Relaxed structures: amorphous Sb26Ge18Se47Te9

A learned potential made each cell by melting and quenching, and DFT then relaxed it at 0 K.

A cell of the glass, with its volume free (18 Ge, 26 Sb, 47 Se and 9 Te atoms), relaxed in r2SCAN+rVV10:
100
Lattice="14.5204 0 0 0 14.5204 0 0 0 14.5204" pbc="T T T"
Te 11.387 2.143 0.274
Ge 2.498 11.883 0.588
Se 4.627 12.854 0.673
Ge 8.272 2.101 1.243
Sb 10.924 12.783 1.408
Se 5.649 2.064 1.491
Ge 0.079 0.299 1.583
Se 4.622 5.816 1.636
Sb 13.923 4.212 1.697
Te 2.562 9.509 1.694
Se 8.297 4.587 1.759
Se 11.544 5.417 1.808
Sb 7.874 10.692 1.866
Se 8.351 13.273 2.05
Te 0.849 6.553 2.23
Se 1.868 1.985 2.299
Ge 6.117 4.118 2.459
Se 1.539 12.959 2.629
Sb 11.629 0.816 2.782
Se 11.535 8.894 2.808
Sb 14.375 10.887 3.03
Se 7.665 7.504 3.369
Se 5.791 10.505 3.548
Se 9.203 1.63 3.644
Ge 11.834 6.713 3.988
Ge 3.261 5.01 4.074
Ge 0.94 2.28 4.437
Se 13.739 3.915 4.351
Se 12.307 12.234 4.442
Se 6.068 14.362 4.508
Sb 9.254 5.812 4.582
Ge 8.501 13.868 4.575
Se 5.681 4.418 4.813
Ge 11.225 10.134 4.773
Te 3.328 7.529 5.203
Ge 4.833 12.375 5.172
Se 0.254 0.194 5.339
Se 1.035 10.487 5.335
Sb 14.464 8.073 5.446
Sb 7.094 8.947 5.384
Se 9.025 10.793 5.359
Se 2.361 3.364 6.094
Sb 4.727 2.154 6.312
Se 11.199 0.79 6.573
Se 12.156 8.92 6.594
Se 8.387 3.253 6.718
Se 9.169 7.083 6.961
Ge 13.498 1.033 7.195
Se 6.26 11.884 7.331
Se 11.767 4.65 7.392
Ge 10.467 2.698 7.798
Sb 14.066 3.61 7.936
Se 0.293 7.334 7.933
Sb 13.273 11.695 7.879
Se 3.32 0.156 7.957
Ge 8.103 5.228 8.016
Sb 2.848 7.576 7.983
Se 2.936 10.228 7.987
Se 5.809 5.881 8.238
Se 7.062 0.79 8.595
Ge 4.996 3.668 8.665
Ge 5.407 13.645 8.662
Te 10.621 11.527 8.9
Se 13.968 14.072 8.989
Sb 4.954 10.222 9.619
Te 2.647 4.049 9.725
Se 14.217 10.431 10.064
Se 8.805 4.712 10.229
Sb 2.407 1.282 10.295
Sb 10.222 2.435 10.444
Se 13.55 2.752 10.372
Sb 9.166 14.163 10.438
Se 7.907 8.071 10.629
Sb 6.468 2.556 10.67
Se 5.032 12.593 10.732
Sb 1.602 12.008 10.901
Sb 13.639 5.194 11.296
Se 11.54 8.408 11.406
Sb 11.77 11.185 11.537
Se 11.61 14.131 11.72
Se 4.489 1.196 11.792
Sb 5.731 7.227 11.762
Te 3.121 9.955 12.029
Ge 9.396 8.779 12.347
Se 11.493 4.983 12.695
Sb 2.47 6.351 12.658
Se 9.259 11.11 12.725
Se 6.357 4.88 12.813
Te 7.972 0.227 13.033
Se 0.698 4.49 13.225
Ge 0.742 12.525 13.439
Se 0.91 0.35 13.777
Ge 10.471 14.419 13.803
Sb 6.339 11.252 13.925
Sb 4.108 4.332 14.056
Sb 11.836 7.129 14.131
Te 5.847 8.452 14.323
Se 13.33 11.552 14.341
Se 9.264 7.547 14.36
Sb 0.949 8.078 14.384

A cell of the glass, with its volume free (18 Ge, 26 Sb, 47 Se and 9 Te atoms), relaxed in r2SCAN+rVV10:
100
Lattice="14.5353 0 0 0 14.5353 0 0 0 14.5353" pbc="T T T"
Se 9.082 1.12 0.229
Ge 12.899 11.66 0.185
Ge 14.149 1.169 0.569
Te 1.639 13.961 0.659
Se 12.258 14.122 0.704
Se 9.905 4.685 0.846
Te 0.182 8.226 0.92
Sb 2.663 10.454 0.998
Se 10.717 10.828 1.045
Se 5.745 14.404 1.088
Se 1.466 4.364 1.625
Ge 4.701 12.327 1.915
Se 8.439 8.007 2.055
Ge 13.938 3.072 2.354
Sb 7.977 5.482 2.39
Se 14.008 11.036 2.374
Ge 3.096 1.069 2.519
Sb 5.936 8.639 2.624
Se 6.692 11.135 2.69
Sb 12.189 9.22 3.094
Ge 9.992 12.203 3.093
Ge 11.943 13.844 3.118
Se 11.333 1.635 3.23
Te 4.572 5.225 3.243
Ge 1.218 7.809 3.325
Se 2.904 9.622 3.458
Se 7.573 2.166 3.803
Sb 14.526 13.48 3.754
Se 3.909 13.582 3.829
Sb 1.869 5.269 4.013
Te 0.914 1.682 4.187
Se 11.547 5.352 4.503
Sb 7.544 14.271 4.699
Se 14.067 8.329 4.884
Se 11.068 10.758 4.852
Sb 9.043 5.704 5.099
Se 6.061 8.429 5.27
Ge 10.748 1.717 5.501
Ge 8.764 3.115 5.659
Sb 5.521 10.97 5.73
Sb 5.593 4.477 5.77
Se 4.332 2.198 6.043
Sb 14.528 11.631 6.035
Se 9.822 14.13 6.077
Sb 8.731 8.942 6.508
Se 12.701 2.387 6.742
Ge 12.176 4.745 6.736
Ge 6.245 0.916 6.779
Se 7.758 11.354 7.061
Te 1.897 13.412 7.096
Te 3.823 6.115 7.197
Se 12.513 12.608 7.498
Se 4.017 9.807 7.628
Se 13.916 5.994 7.665
Se 11.317 8.9 7.686
Se 7.729 2.562 7.754
Se 1.685 2.76 8.099
Se 10.355 5.119 8.256
Se 0.577 9.842 8.435
Se 7.379 7.805 8.453
Se 5.378 13.955 8.465
Ge 3.282 4.31 8.945
Sb 13.652 0.027 8.971
Sb 2.451 11.459 9.096
Ge 5.991 9.667 9.265
Sb 11.85 6.967 9.359
Sb 12.617 10.73 9.539
Se 11.327 0.894 9.75
Sb 0.058 3.838 9.838
Sb 7.558 13.809 9.924
Se 5.082 3.3 10.139
Se 10.141 11.708 10.205
Se 1.922 5.589 10.433
Sb 7.955 5.251 10.659
Se 4.714 8.05 10.722
Se 2.262 0.262 10.868
Te 13.874 12.858 11.286
Te 9.44 7.606 11.425
Sb 7.282 11.281 11.394
Sb 0.161 8.075 11.469
Sb 11.094 13.643 11.647
Ge 1.17 2.234 11.739
Se 6.469 0.732 11.839
Se 9.372 3.42 11.778
Sb 5.404 5.043 12.133
Se 4.772 11.786 12.129
Se 1.602 10.181 12.186
Ge 3.915 9.583 12.301
Se 12.629 9.317 12.525
Se 13.617 1.677 12.832
Te 12.845 5.16 13.031
Sb 3.565 0.358 13.132
Se 2.755 2.838 13.442
Sb 0.902 6.195 13.631
Se 8.364 12.222 13.627
Sb 11.204 7.4 13.674
Ge 7.346 14.308 13.835
Ge 8.526 3.277 13.973
Se 6.195 3.661 14.197
Se 4.284 8.638 14.445

A cell of the glass, with its volume free (18 Ge, 26 Sb, 47 Se and 9 Te atoms), relaxed in r2SCAN+rVV10:
100
Lattice="14.443 0 0 0 14.443 0 0 0 14.443" pbc="T T T"
Se 12.68 2.403 0.054
Se 7.526 1.161 0.202
Sb 1.005 8.17 0.305
Se 9.634 12.125 0.561
Se 4.212 13.394 0.574
Ge 6.474 6.107 0.756
Sb 14.228 4.253 0.996
Ge 12.075 7.289 0.975
Sb 12.52 13.457 1.004
Se 0.699 13.952 1.093
Se 5.665 10.203 1.327
Se 1.864 10.408 1.349
Ge 7.858 3.269 1.486
Se 5.458 3.946 1.577
Ge 8.606 13.969 1.591
Se 10.102 6.459 1.991
Se 13.829 7.972 2.397
Sb 4.204 8.201 2.486
Ge 4.831 12.247 2.696
Te 10.682 0.504 2.904
Se 6.659 7.216 2.874
Se 12.853 11.796 3.025
Se 1.594 2.638 3.061
Ge 0.987 0.298 3.253
Se 7.096 13.217 3.266
Sb 8.871 10.682 3.545
Se 8.399 3.273 3.762
Se 12.68 4.482 3.83
Se 3.148 5.711 4.018
Ge 10.823 12.464 4.084
Se 4.921 1.746 4.171
Sb 5.796 4.246 4.24
Te 11.156 8.98 4.475
Se 2.52 13.492 4.507
Ge 14.249 2.905 4.624
Se 13.496 0.664 4.665
Se 4.078 9.328 4.892
Sb 10.5 4.83 5.636
Sb 14.415 6.165 5.567
Ge 3.698 7.152 5.8
Se 8.499 0.742 5.938
Ge 6.108 0.918 6.051
Sb 7.527 10.801 6.089
Se 11.259 12.814 6.402
Se 0.769 3.855 6.584
Se 5.34 13.178 6.621
Sb 1.86 0.456 6.719
Te 9.446 8.825 6.729
Se 11.426 2.609 6.805
Se 5.56 6.37 6.99
Ge 8.936 12.981 6.956
Sb 1.24 9.934 7.134
Se 8.26 4.579 7.335
Te 12.183 6.505 7.349
Se 1.859 7.188 7.423
Se 0.417 12.772 7.359
Se 5.406 2.298 7.856
Te 13.237 9.812 8.48
Sb 4.089 0.087 8.575
Sb 9.256 2.503 8.553
Sb 12.964 3.711 8.835
Se 4.79 9.426 8.838
Sb 9.399 6.625 9.089
Ge 4.576 6.924 9.206
Se 9.096 13.5 9.306
Ge 2.583 10.027 9.454
Se 0.916 1.063 9.638
Ge 0.618 13.167 9.718
Sb 6.717 12.527 9.893
Se 7.989 10.244 9.955
Se 2.757 12.223 10.387
Sb 3.68 3.714 10.513
Te 10.693 4.194 10.509
Se 10.755 8.583 10.611
Te 7.016 6.534 10.713
Sb 13.629 8.056 10.717
Sb 12.217 0.787 10.758
Se 7.513 1.951 10.953
Sb 12.853 12.346 10.967
Se 1.892 8.544 11.151
Se 14.326 4.122 11.375
Ge 6.328 9.09 11.535
Te 3.836 1.417 12.135
Sb 5.834 3.397 12.325
Sb 2.122 5.352 12.371
Sb 9.13 11.424 12.351
Sb 14.345 1.732 12.487
Se 6.885 12.716 12.482
Se 10.475 0.176 12.628
Ge 9.216 2.264 12.763
Ge 10.041 7.764 12.805
Ge 13.696 9.426 13.066
Se 14.215 11.782 13.139
Se 8.115 9.21 13.446
Se 12.968 5.973 13.66
Te 4.647 7.094 13.656
Sb 3.794 11.027 14.098
Se 11.514 9.365 14.248
Se 2.121 3.719 14.336
Sb 8.992 5.222 14.332

A cell of the glass, with its volume free (18 Ge, 26 Sb, 47 Se and 9 Te atoms), relaxed in r2SCAN+rVV10:
100
Lattice="14.4168 0 0 0 14.4168 0 0 0 14.4168" pbc="T T T"
Ge 2.664 7.062 0.023
Se 4.124 5.004 0.051
Se 11.738 12.229 0.354
Ge 12.692 7.665 0.491
Ge 9.058 2.888 1.241
Se 10.393 4.939 1.196
Se 6.623 9.529 1.203
Te 4.187 12.369 1.196
Ge 12.451 3.831 1.643
Te 8.11 13.04 1.6
Se 6.887 3.538 2.001
Sb 8.852 8.421 2.037
Se 1.175 10.533 2.124
Te 14.351 5.557 2.196
Sb 1.273 13.249 2.313
Sb 9.986 0.597 2.533
Se 3.234 7.432 2.467
Se 12.035 9.002 2.498
Sb 6.161 1.468 3.449
Te 1.921 2.075 3.401
Se 7.932 6.406 3.411
Sb 3.387 9.83 3.492
Se 13.456 13.71 3.677
Se 12.155 2.928 3.833
Sb 4.469 4.901 3.963
Sb 14.214 8.671 3.953
Ge 8.868 9.836 4.351
Se 8.498 1.287 4.536
Sb 0.099 3.879 4.537
Ge 5.902 7.21 4.612
Se 10.195 11.808 4.695
Sb 10.687 6.4 4.914
Sb 2.301 12.684 5.011
Te 6.541 10.636 5.152
Sb 0.59 0.504 5.378
Se 5.451 2.911 5.44
Se 13.591 10.724 5.484
Se 4.605 13.681 5.573
Se 2.79 5.573 5.834
Se 2.387 8.931 5.773
Se 13.091 7.094 6.106
Se 9.587 8.395 6.159
Sb 8.236 12.677 6.228
Se 6.652 5.881 6.687
Se 10.201 4.726 6.894
Ge 1.323 10.777 7.007
Sb 12.224 1.138 7.124
Sb 12.421 9.271 7.487
Ge 4.399 5.757 7.555
Se 9.737 1.071 7.729
Se 13.06 13.182 7.827
Ge 4.299 13.383 7.935
Se 4.106 11.06 8.326
Se 0.305 3.914 8.354
Se 8.954 11.261 8.362
Se 2.448 0.391 8.486
Sb 11.894 5.749 8.604
Se 4.188 3.719 8.721
Se 6.421 14.153 8.724
Sb 7.032 7.415 8.892
Te 0.39 8.727 8.976
Ge 6.851 3.097 9.142
Se 4.406 7.596 9.059
Ge 13.224 2.358 9.319
Sb 0.661 13.161 9.54
Se 10.652 7.774 9.614
Ge 7.192 12.05 9.751
Sb 9.349 1.719 10.198
Se 7.401 5.258 10.329
Sb 1.154 5.558 10.3
Ge 5.133 10.709 10.555
Te 11.346 3.677 10.683
Se 14.108 0.796 10.924
Se 12.592 11.31 11.038
Sb 11.237 13.935 11.033
Se 5.425 2.1 11.132
Ge 4.485 4.47 11.179
Ge 12.859 8.458 11.319
Se 2.097 3.371 11.498
Se 7.797 8.812 11.731
Se 4.078 12.712 11.673
Se 13.591 5.857 11.839
Te 8.678 12.882 11.91
Sb 9.335 6.726 12.264
Se 4.218 8.416 12.986
Ge 13.363 11.337 13.246
Se 8.879 2.496 13.3
Se 10.934 8.57 13.379
Sb 2.7 11.277 13.44
Se 0.661 13.01 13.465
Se 14.367 9.171 13.625
Ge 6.459 8.182 13.658
Sb 6.162 13.321 13.746
Sb 10.835 0.596 13.753
Sb 5.758 1.876 13.779
Te 13.188 2.169 14.148
Sb 2.027 3.556 14.141
Se 7.475 6.103 14.094
Ge 9.484 11.239 14.197
Se 3.211 1.253 14.253

A cell of the glass, with its volume free (18 Ge, 26 Sb, 47 Se and 9 Te atoms), relaxed in r2SCAN+rVV10:
100
Lattice="14.4814 0 0 0 14.4814 0 0 0 14.4814" pbc="T T T"
Se 1.454 5.128 -0.001
Se 11.462 9.176 0.203
Se 10.72 3.92 0.602
Se 10.528 12.764 0.59
Sb 6.073 3.132 0.696
Sb 14.01 2.692 0.813
Ge 12.662 13.701 0.836
Se 14.392 12.108 1.145
Ge 4.703 10.785 1.19
Sb 12.556 7.079 1.324
Te 1.917 1.241 1.448
Se 6.118 12.714 1.586
Te 8.13 1.234 1.66
Se 5.796 8.765 1.725
Se 0.136 8.563 1.873
Se 7.262 4.923 2.189
Se 8.68 10.248 2.294
Ge 9.159 3.53 2.39
Se 12.651 1.002 2.454
Se 2.892 10.592 2.661
Ge 10.297 11.905 2.823
Ge 2.379 4.063 2.921
Se 14.21 4.263 2.928
Ge 0.52 0.387 3.731
Se 2.846 6.377 3.74
Se 4.916 2.226 3.833
Sb 12.05 10.303 4.049
Sb 0.478 7.281 4.122
Sb 4.57 9.071 4.059
Se 10.234 3.901 4.442
Te 9.596 13.891 4.37
Sb 5.997 14.364 4.414
Ge 8.162 9.759 4.547
Te 3.188 13.488 4.593
Se 7.53 7.49 4.708
Sb 0.957 2.867 5.005
Se 6.184 11.102 5.001
Se 13.431 12.183 5.086
Se 1.426 9.307 5.57
Ge 3.443 1.5 5.712
Sb 8.223 2.734 5.748
Se 10.113 10.195 5.894
Se 12.82 1.206 6.073
Sb 11.458 13.391 6.476
Sb 4.386 4.621 6.648
Ge 2.546 12.056 6.892
Se 1.008 5.799 7.044
Se 4.598 7.205 7.048
Te 5.748 0.643 7.173
Sb 8.617 6.8 7.161
Ge 2.317 7.802 7.217
Sb 9.937 1.406 7.71
Sb 7.039 4.448 7.77
Se 1.411 14.08 7.812
Te 7.69 9.341 8.121
Sb 5.076 12.231 8.069
Se 11.996 5.358 8.208
Sb 12.559 2.505 8.381
Se 13.402 10.221 8.54
Ge 14.176 6.247 8.996
Ge 1.352 2.917 9.056
Se 9.144 12.274 9.239
Te 3.989 3.581 9.252
Se 2.329 8.733 9.375
Se 12.632 14.058 9.58
Sb 10.055 9.928 9.886
Ge 0.019 8.553 9.963
Sb 5.626 9.778 9.988
Ge 2.074 13.988 10.045
Se 8.849 1.299 10.061
Se 8.656 5.973 10.092
Ge 13.416 11.897 10.247
Ge 10.847 5.427 10.416
Se 4.373 13.319 10.358
Se 0.48 4.738 10.607
Te 5.555 6.976 10.565
Sb 10.418 13.644 11.023
Se 1.473 1.48 11.16
Se 1.139 12.03 11.157
Sb 6.101 1.181 11.367
Se 11.734 7.464 11.453
Te 11.745 3.325 11.637
Se 11.872 11.254 11.87
Se 8.583 9.817 12.087
Sb 3.064 5.81 12.46
Se 7.386 13.656 12.472
Sb 0.125 8.767 12.73
Se 7.398 3.353 12.785
Se 2.66 8.374 12.888
Ge 10.033 8.193 13.071
Sb 6.433 7.713 13.155
Se 13.324 0.21 13.259
Sb 13.754 6.045 13.306
Se 4.341 0.843 13.426
Sb 9.675 2.146 13.442
Se 4.175 11.36 13.405
Se 8.647 6.475 13.855
Ge 5.493 13.315 13.868
Sb 1.185 13.656 13.937
Se 4.969 5.786 14.291

A cell of the glass, with its volume free (18 Ge, 26 Sb, 47 Se and 9 Te atoms), relaxed in r2SCAN+rVV10:
100
Lattice="14.477 0 0 0 14.477 0 0 0 14.477" pbc="T T T"
Se 2.306 9.989 0.127
Se 4.052 0.934 0.151
Sb 10.978 11.895 0.463
Sb 2.394 12.485 0.649
Te 5.438 6.841 0.728
Sb 4.307 3.518 0.763
Se 11.824 8.448 0.767
Se 7.495 13.543 1.168
Ge 14.355 8.468 1.322
Ge 12.226 1.528 1.534
Se 9.716 2.47 1.456
Ge 5.423 0.001 1.839
Se 0.591 0.79 1.977
Se 2.05 4.234 1.966
Sb 5.629 10.416 2.31
Sb 3.329 8.54 2.358
Sb 0.18 12.681 2.606
Te 11.401 13.693 2.738
Se 4.067 12.577 2.75
Sb 13.115 4.133 2.865
Se 9.419 6.197 2.905
Ge 10.803 8.18 2.909
Se 9.258 9.995 3.108
Sb 8.457 0.348 3.254
Se 6.022 1.518 3.495
Te 14.403 6.701 3.467
Ge 10.85 4.776 4.183
Ge 0.837 1.349 4.303
Se 12.988 10.552 4.343
Se 4.41 6.785 4.392
Se 2.97 2.416 4.495
Sb 6.846 7.768 4.505
Te 2.013 9.915 4.518
Se 7.728 12.607 4.803
Se 9.416 3.015 4.941
Sb 10.503 11.479 4.911
Se 13.563 2.778 5.039
Sb 12.439 8.14 5.023
Sb 1.219 13.395 5.304
Ge 3.438 8.299 6.259
Se 11.513 5.522 6.384
Se 1.811 5.728 6.435
Te 5.989 9.76 6.384
Se 7.717 6.313 6.459
Se 4.751 13.686 6.538
Ge 2.776 3.55 6.566
Se 10.035 9.646 6.801
Ge 10.454 14.227 6.834
Se 13.669 13.461 6.916
Se 5.086 3.76 7.016
Ge 7.072 13.212 7.079
Se 8.179 0.879 7.414
Sb 10.021 3.598 7.393
Sb 14.114 10.944 7.627
Sb 3.296 11.959 7.751
Se 11.819 1.653 7.861
Se 13.769 7.868 8.059
Sb 0.015 4.989 8.152
Se 1.485 2.609 8.283
Ge 11.537 10.689 8.349
Sb 7.011 7.866 8.425
Se 4.509 7.267 9.049
Se 10.591 12.847 8.978
Ge 7.929 11.717 9.068
Sb 4.622 4.691 9.389
Te 5.194 11.006 9.671
Se 2.185 13.363 9.731
Te 4.827 1.177 9.752
Te 7.434 4.728 9.776
Se 10.234 7.105 9.995
Ge 0.219 7.987 10.185
Sb 7.592 1.505 10.309
Ge 11.046 1.637 10.326
Ge 11.165 9.226 10.315
Se 2.041 9.491 10.415
Se 11.934 3.987 10.507
Se 1.09 5.775 10.507
Sb 0.395 11.536 10.475
Se 7.629 13.332 11.025
Sb 4.902 13.345 11.344
Se 13.149 0.583 11.393
Sb 14.207 3.116 11.391
Se 13.125 8.978 11.711
Se 7.102 7.923 11.962
Te 9.71 10.573 12.012
Ge 10.953 6.622 12.395
Sb 6.681 5.363 12.565
Se 7.083 2.003 12.982
Se 3.105 4.019 12.961
Sb 4.719 8.708 13.222
Sb 9.571 2.459 13.39
Se 10.142 13.914 13.388
Se 9.108 5.142 13.483
Ge 12.398 0.15 13.726
Sb 9.188 8.385 13.67
Se 13.725 3.665 13.86
Se 0.973 7.165 13.92
Se 13.338 12.386 13.915
Ge 1.295 4.876 14.292
Se 6.021 10.749 14.254
